Relaxed structures: I41md NbP(103) on Fm-3m CaF2(111)

3 cells of NbP(103) on 6 of CaF2(111), with [31-1] along [10-1]; the film is strained by +2.4% and −1.5% in the plane and −0.3% along its normal. The learned potential PET-MAD placed the film on the substrate, for up to three pairs of terminations. DFT then relaxed up to 6 Å on each side of the interface, with the rest of the substrate held and the rest of the film rigid, and the same atoms of each slab alone.

The strained slab of I41md NbP(103) alone (30 Nb and 30 P atoms), relaxed in r2SCAN+rVV10:
60
Lattice="-7.6747 0 0 1.9187 -9.9698 0 0 0 24" pbc="T T F"
P -0.18 -6.888 6.555
P -0.819 -3.565 6.555
P -1.459 -0.241 6.555
P -3.509 -7.573 7.104
P -4.149 -4.25 7.104
P -4.788 -0.926 7.104
Nb -5.926 -8.217 7.282
Nb -6.566 -4.894 7.282
Nb -7.205 -1.57 7.282
Nb -1.412 -8.883 7.707
Nb -2.052 -5.56 7.707
Nb -2.692 -2.237 7.707
P -5.216 -9.781 9.078
P -5.856 -6.458 9.078
P -6.495 -3.135 9.078
Nb -3.77 -7.73 9.636
P -1.339 -7.129 9.589
Nb -4.409 -4.407 9.636
P -1.979 -3.806 9.589
Nb -5.049 -1.084 9.636
P -2.618 -0.483 9.589
Nb 0.732 -8.417 10.249
Nb 0.092 -5.094 10.249
Nb -0.547 -1.77 10.249
P -3.065 -9.303 11.506
P -3.705 -5.98 11.506
P -4.345 -2.657 11.506
Nb -1.648 -7.264 12.124
P 0.81 -6.67 12.116
Nb -2.288 -3.941 12.124
P 0.17 -3.347 12.116
Nb -2.928 -0.617 12.124
P -0.469 -0.024 12.116
Nb -4.79 -7.948 12.747
Nb -5.43 -4.625 12.747
Nb -6.069 -1.302 12.747
P -0.975 -8.849 13.996
P -1.615 -5.526 13.996
P -2.254 -2.202 13.996
P -4.076 -9.518 14.576
Nb 0.473 -6.801 14.646
P -4.716 -6.195 14.576
Nb -0.167 -3.478 14.646
P -5.355 -2.872 14.576
Nb -0.806 -0.155 14.646
Nb -2.65 -7.471 15.33
Nb -3.29 -4.148 15.33
Nb -3.93 -0.824 15.33
P 1.249 -8.368 16.576
P 0.609 -5.044 16.576
P -0.03 -1.721 16.576
Nb -4.43 -9.679 16.935
Nb -5.07 -6.356 16.935
Nb -5.71 -3.033 16.935
Nb -0.631 -7.031 17.339
Nb -1.271 -3.708 17.339
Nb -1.911 -0.384 17.339
P -2.135 -9.056 17.409
P -2.775 -5.732 17.409
P -3.414 -2.409 17.409
